Relaxed structures: Fm-3m Pt(110) on R-3m NaErS2(10-14)

3 cells of Pt(110) on 1 of NaErS2(10-14), with [001] along [1-210]; the film is strained by −0.5% and −4.7% in the plane and +4.4% along its normal. The learned potential PET-MAD placed the film on the substrate, for up to three pairs of terminations. DFT then relaxed up to 6 Å on each side of the interface, with the rest of the substrate held and the rest of the film rigid, and the same atoms of each slab alone.

The interface (Er7Na7Pt27S14), relaxed in r2SCAN+rVV10:
55
Lattice="3.914 0 0 0 7.9543 0 0 0 44.8" pbc="T T F"
S 1.96 6.401 7.109
Na 0.003 4.329 7.236
S 1.958 2.152 7.316
Er 0.001 0.222 7.403
S 0 0.381 10.049
Er 1.957 2.307 10.049
Na 1.956 6.241 10.042
S 3.913 4.182 10.141
S 1.957 2.354 12.817
Na 0 0.251 12.896
Er 0 4.228 12.896
S 1.957 6.102 12.975
S 0 4.28 15.606
Na 1.957 2.177 15.685
Er 1.957 6.154 15.685
S 0 0.073 15.764
S 1.957 6.206 18.395
Er 0 0.125 18.474
Na 0 4.103 18.474
S 1.957 1.999 18.554
S 3.913 0.189 21.173
Er 1.956 2.091 21.242
Na 1.956 6.023 21.283
S 3.913 3.948 21.463
S 1.955 2.025 23.87
Na 3.912 0.011 24.067
Er 3.912 3.879 24.283
S 1.955 5.876 24.259
Pt 1.953 1.973 26.178
Pt 1.953 4.639 26.296
Pt 1.953 7.284 26.256
Pt 3.91 0.645 27.565
Pt 3.91 3.314 27.584
Pt 3.91 5.978 27.668
Pt 1.953 1.986 28.988
Pt 1.953 4.636 29.087
Pt 1.953 7.303 29.1
Pt 3.91 0.68 30.49
Pt 3.91 3.314 30.491
Pt 3.91 5.973 30.539
Pt 1.953 1.999 31.947
Pt 1.953 4.651 31.947
Pt 1.953 7.302 31.947
Pt 3.909 0.672 33.384
Pt 3.909 3.324 33.384
Pt 3.909 5.975 33.384
Pt 1.952 1.996 34.84
Pt 1.952 4.647 34.84
Pt 1.952 7.299 34.84
Pt 3.911 0.666 36.355
Pt 3.911 3.318 36.355
Pt 3.911 5.969 36.355
Pt 1.955 1.99 37.633
Pt 1.955 4.642 37.633
Pt 1.955 7.293 37.633

The strained slab of Fm-3m Pt(110) alone (Pt27), relaxed in r2SCAN+rVV10:
27
Lattice="3.914 0 0 0 7.9543 0 0 0 25.6" pbc="T T F"
Pt 1.955 2.015 7.174
Pt 1.955 4.666 7.174
Pt 1.955 7.318 7.174
Pt 3.912 0.69 8.435
Pt 3.912 3.341 8.435
Pt 3.912 5.993 8.435
Pt 1.955 2.017 9.955
Pt 1.955 4.668 9.955
Pt 1.955 7.32 9.955
Pt 3.912 0.692 11.374
Pt 3.912 3.343 11.374
Pt 3.912 5.995 11.374
Pt 1.955 2.018 12.804
Pt 1.955 4.67 12.804
Pt 1.955 7.321 12.804
Pt 3.911 0.691 14.241
Pt 3.911 3.342 14.241
Pt 3.911 5.994 14.241
Pt 1.953 2.015 15.697
Pt 1.953 4.667 15.697
Pt 1.953 7.318 15.697
Pt 3.913 0.685 17.212
Pt 3.913 3.337 17.212
Pt 3.913 5.988 17.212
Pt 1.957 2.009 18.489
Pt 1.957 4.661 18.489
Pt 1.957 7.312 18.489
